Relaxed crystal structures

LiNdS2 (R-3m), relaxed in r2SCAN:
{"group": "R-3m", "cell": {"a": 4.059, "c": 18.672}, "sites": [["Li", "3a", 0, 0, 0], ["Nd", "3b", 0, 0, 0.5], ["S", "6c", 0, 0, 0.2521]]}

TlNdS2 (R-3m), relaxed in r2SCAN:
{"group": "R-3m", "cell": {"a": 4.172, "c": 22.446}, "sites": [["Tl", "3a", 0, 0, 0], ["Nd", "3b", 0, 0, 0.5], ["S", "6c", 0, 0, 0.2351]]}

LiNdSeS (R3m), relaxed in r2SCAN:
{"group": "R3m", "cell": {"a": 4.132, "c": 19.129}, "sites": [["Li", "3a", 0, 0, 0], ["Nd", "3a", 0, 0, 0.5027], ["S", "3a", 0, 0, 0.2489], ["Se", "3a", 0, 0, 0.7445]]}

LiNdTeS (R-3m), relaxed in r2SCAN:
{"group": "R-3m", "cell": {"a": 4.255, "c": 40.03}, "sites": [["Li", "3a", 0, 0, 0], ["Li", "3b", 0, 0, 0.5], ["Nd", "6c", 0, 0, 0.2407], ["S", "6c", 0, 0, 0.1294], ["Te", "6c", 0, 0, 0.3768]]}

Li3Nd2LuSe2S4 (P-3m1), relaxed in r2SCAN:
{"group": "P-3m1", "cell": {"a": 4.033, "c": 18.922}, "sites": [["Lu", "1a", 0, 0, 0], ["Se", "2d", "1/3", "2/3", 0.0835], ["Li", "2d", "2/3", "1/3", 0.1697], ["S", "2c", 0, 0, 0.2499], ["Nd", "2d", "1/3", "2/3", 0.3348], ["S", "2d", "2/3", "1/3", 0.4197], ["Li", "1b", 0, 0, 0.5]]}

Li3Nd2LuSe4S2 (P-3m1), relaxed in r2SCAN:
{"group": "P-3m1", "cell": {"a": 4.079, "c": 19.246}, "sites": [["Lu", "1a", 0, 0, 0], ["Se", "2d", "1/3", "2/3", 0.0813], ["Li", "2d", "2/3", "1/3", 0.1663], ["Se", "2c", 0, 0, 0.2484], ["Nd", "2d", "1/3", "2/3", 0.3393], ["S", "2d", "2/3", "1/3", 0.4212], ["Li", "1b", 0, 0, 0.5]]}

Li3Nd2ErSe2S4 (P-3m1), relaxed in r2SCAN:
{"group": "P-3m1", "cell": {"a": 4.045, "c": 18.929}, "sites": [["Er", "1a", 0, 0, 0], ["Se", "2d", "1/3", "2/3", 0.0847], ["Li", "2d", "2/3", "1/3", 0.1703], ["S", "2c", 0, 0, 0.2506], ["Nd", "2d", "1/3", "2/3", 0.3352], ["S", "2d", "2/3", "1/3", 0.4197], ["Li", "1b", 0, 0, 0.5]]}

Li3Nd2LuS6 (P-3m1), relaxed in r2SCAN:
{"group": "P-3m1", "cell": {"a": 3.978, "c": 18.629}, "sites": [["Lu", "1a", 0, 0, 0], ["S", "2d", "1/3", "2/3", 0.0779], ["Li", "2d", "2/3", "1/3", 0.1619], ["S", "2c", 0, 0, 0.2432], ["Nd", "2d", "1/3", "2/3", 0.3307], ["S", "2d", "2/3", "1/3", 0.4183], ["Li", "1b", 0, 0, 0.5]]}

Li5Nd4LuSe2S8 (R-3m), relaxed in r2SCAN:
{"group": "R-3m", "cell": {"a": 4.043, "c": 94.122}, "sites": [["Lu", "3a", 0, 0, 0], ["S", "6c", 0, 0, 0.0502], ["Li", "6c", 0, 0, 0.1004], ["S", "6c", 0, 0, 0.1505], ["Nd", "6c", 0, 0, 0.1998], ["S", "6c", 0, 0, 0.2491], ["Li", "6c", 0, 0, 0.2993], ["Se", "6c", 0, 0, 0.3501], ["Nd", "6c", 0, 0, 0.4005], ["S", "6c", 0, 0, 0.4498], ["Li", "3b", 0, 0, 0.5]]}

Li5Nd4LuSe2S8 (P-1), relaxed in r2SCAN:
{"group": "P-1", "cell": {"a": 10.688, "b": 7.03, "c": 6.67, "alpha": 80.69, "beta": 76.91, "gamma": 109.28}, "sites": [["Lu", "1a", 0, 0, 0], ["Nd", "2i", 0.398, 0.1955, -0.0099], ["Nd", "2i", 0.8057, 0.4012, -0.0034], ["Li", "1f", 0.5, 0, 0.5], ["Li", "2i", 0.2765, 0.373, 0.5096], ["Li", "2i", 0.0991, 0.83, 0.4865], ["S", "2i", 0.143, 0.1937, 0.2451], ["Se", "2i", 0.5452, 0.3899, 0.2714], ["S", "2i", 0.9513, 0.6239, 0.2483], ["S", "2i", 0.3473, 0.8032, 0.2521], ["S", "2i", 0.765, 1.006, 0.2498]]}

Li5Nd4LuSe2S8 (P1), relaxed in r2SCAN:
{"group": "P1", "cell": {"a": 10.832, "b": 7.086, "c": 6.691, "alpha": 89.99, "beta": 89.99, "gamma": 109.1}, "sites": [["Lu", "1a", -0.0002, -0.0014, 0.021], ["Nd", "1a", 0.3935, 0.1931, 1.0294], ["Nd", "1a", 0.6051, 0.8081, 0.0335], ["Nd", "1a", 0.8061, 0.4001, 1.0316], ["Nd", "1a", 0.1958, 0.5964, 0.0326], ["S", "1a", 0.1864, 0.2504, 0.2358], ["Se", "1a", 0.599, 0.4618, 0.2637], ["S", "1a", 0.0006, 0.6867, 0.2393], ["S", "1a", 0.3989, 0.8624, 0.245], ["S", "1a", 0.8148, 0.0659, 0.2398], ["S", "1a", 0.8085, 0.741, 0.7829], ["Se", "1a", 0.4004, 0.5357, 0.7602], ["S", "1a", 0.9991, 0.3196, 0.7785], ["S", "1a", 0.6018, 0.1363, 0.7791], ["S", "1a", 0.1904, 0.9309, 0.7787], ["Li", "1a", 0.1867, 0.2492, 0.5958], ["Li", "1a", 0.6127, 0.4692, 0.6284], ["Li", "1a", -0.0003, 0.6749, 0.5993], ["Li", "1a", 0.4005, 0.8826, 0.6009], ["Li", "1a", 0.8044, 0.0634, 0.6011]]}
